Relaxed crystal structures

Cs2NaBiBr6 (I4/m), relaxed in r2SCAN+rVV10:
{"group": "I4/m", "cell": {"a": 7.923, "c": 11.543}, "sites": [["Cs", "4d", 0, 0.5, 0.25], ["Na", "2b", 0, 0, 0.5], ["Bi", "2a", 0, 0, 0], ["Br", "4e", 0, 0, 0.2473], ["Br", "8h", 0.2944, 0.2048, 0]]}

Cs3BiBr6 (C2/c), relaxed in r2SCAN+rVV10:
{"group": "C2/c", "cell": {"a": 28.231, "b": 8.502, "c": 13.513, "beta": 99.21}, "sites": [["Bi", "4c", 0.25, 0.25, 0], ["Bi", "4e", 0, 0.2155, 0.25], ["Cs", "8f", 0.0504, 0.7436, 0.4311], ["Cs", "8f", 0.1587, 0.1805, 0.2956], ["Cs", "8f", 0.3436, 0.1809, 0.3539], ["Br", "8f", 0.0592, 0.227, 0.4406], ["Br", "8f", 0.0572, 0.4559, 0.1792], ["Br", "8f", 0.0575, -0.0354, 0.1884], ["Br", "8f", 0.1736, 0.0445, 0.033], ["Br", "8f", 0.2499, 0.3897, 0.1937], ["Br", "8f", 0.3277, 0.046, 0.082]]}

Cs3BiBr6 (P42/m), relaxed in r2SCAN+rVV10:
{"group": "P4_2/m", "cell": {"a": 9.798, "c": 8.001}, "sites": [["Cs", "2a", 0, 0, 0], ["Cs", "4j", 0.2343, 0.4077, 0], ["Bi", "2d", 0.5, 0, 0], ["Br", "4j", 0.5782, 0.2804, 0], ["Br", "8k", 0.3025, 0.0679, 0.2514]]}

Tl3BiBr6 (P42/m), relaxed in r2SCAN+rVV10:
{"group": "P4_2/m", "cell": {"a": 9.261, "c": 7.69}, "sites": [["Tl", "2a", 0, 0, 0], ["Tl", "4j", 0.2304, 0.4121, 0], ["Bi", "2d", 0.5, 0, 0], ["Br", "4j", 0.5646, 0.302, 0], ["Br", "8k", 0.2917, 0.0682, 0.2591]]}

Cs2KBiBr6 (P21/c), relaxed in r2SCAN+rVV10:
{"group": "P2_1/n", "cell": {"a": 7.858, "b": 8.544, "c": 11.774, "beta": 90.27}, "sites": [["Bi", "2a", 0, 0, 0], ["K", "2d", 0, 0, 0.5], ["Cs", "4e", 0.5294, -0.0768, 0.2524], ["Br", "4e", 0.0731, 0.0086, 0.2376], ["Br", "4e", 0.1743, 0.2896, -0.0367], ["Br", "4e", 0.3041, -0.1769, -0.0369]]}

Tl2BiBr5 (Pnma), relaxed in r2SCAN+rVV10:
{"group": "Pnma", "cell": {"a": 12.999, "b": 9.169, "c": 8.436}, "sites": [["Tl", "8d", 0.6671, 0.4891, 0.5813], ["Bi", "4c", 0.5045, 0.25, 0.0689], ["Br", "4c", 0.5058, 0.25, 0.4295], ["Br", "4c", 0.2896, 0.25, 0.1488], ["Br", "4c", 0.6956, 0.25, 0.8935], ["Br", "8d", 0.5666, 0.5493, 0.1797]]}

Cs2BiBr5 (Pnma), relaxed in r2SCAN+rVV10:
{"group": "Pnma", "cell": {"a": 13.852, "b": 9.612, "c": 8.883}, "sites": [["Cs", "8d", 0.6668, 0.4894, 0.5849], ["Bi", "4c", 0.5004, 0.25, 0.0538], ["Br", "4c", 0.5169, 0.25, 0.3939], ["Br", "4c", 0.3019, 0.25, 0.1356], ["Br", "4c", 0.6863, 0.25, 0.9062], ["Br", "8d", 0.5594, 0.552, 0.1711]]}

Tl2BiIBr4 (Pnma), relaxed in r2SCAN+rVV10:
{"group": "Pnma", "cell": {"a": 13.325, "b": 9.229, "c": 8.553}, "sites": [["Tl", "8d", 0.6614, 0.49, 0.572], ["Bi", "4c", 0.4975, 0.25, 0.0657], ["Br", "4c", 0.5064, 0.25, 0.4244], ["Br", "4c", 0.2895, 0.25, 0.1505], ["I", "4c", 0.6981, 0.25, 0.8826], ["Br", "8d", 0.5675, 0.5478, 0.1758]]}

BiBr (C2/m), relaxed in r2SCAN+rVV10:
{"group": "C2/m", "cell": {"a": 13.314, "b": 4.246, "c": 10.663, "beta": 113.39}, "sites": [["Bi", "4i", 0.3273, 0, -0.0069], ["Bi", "4i", 0.4579, 0, 0.301], ["Br", "4i", 0.077, 0, 0.2309], ["Br", "4i", 0.8385, 0, 0.3724]]}
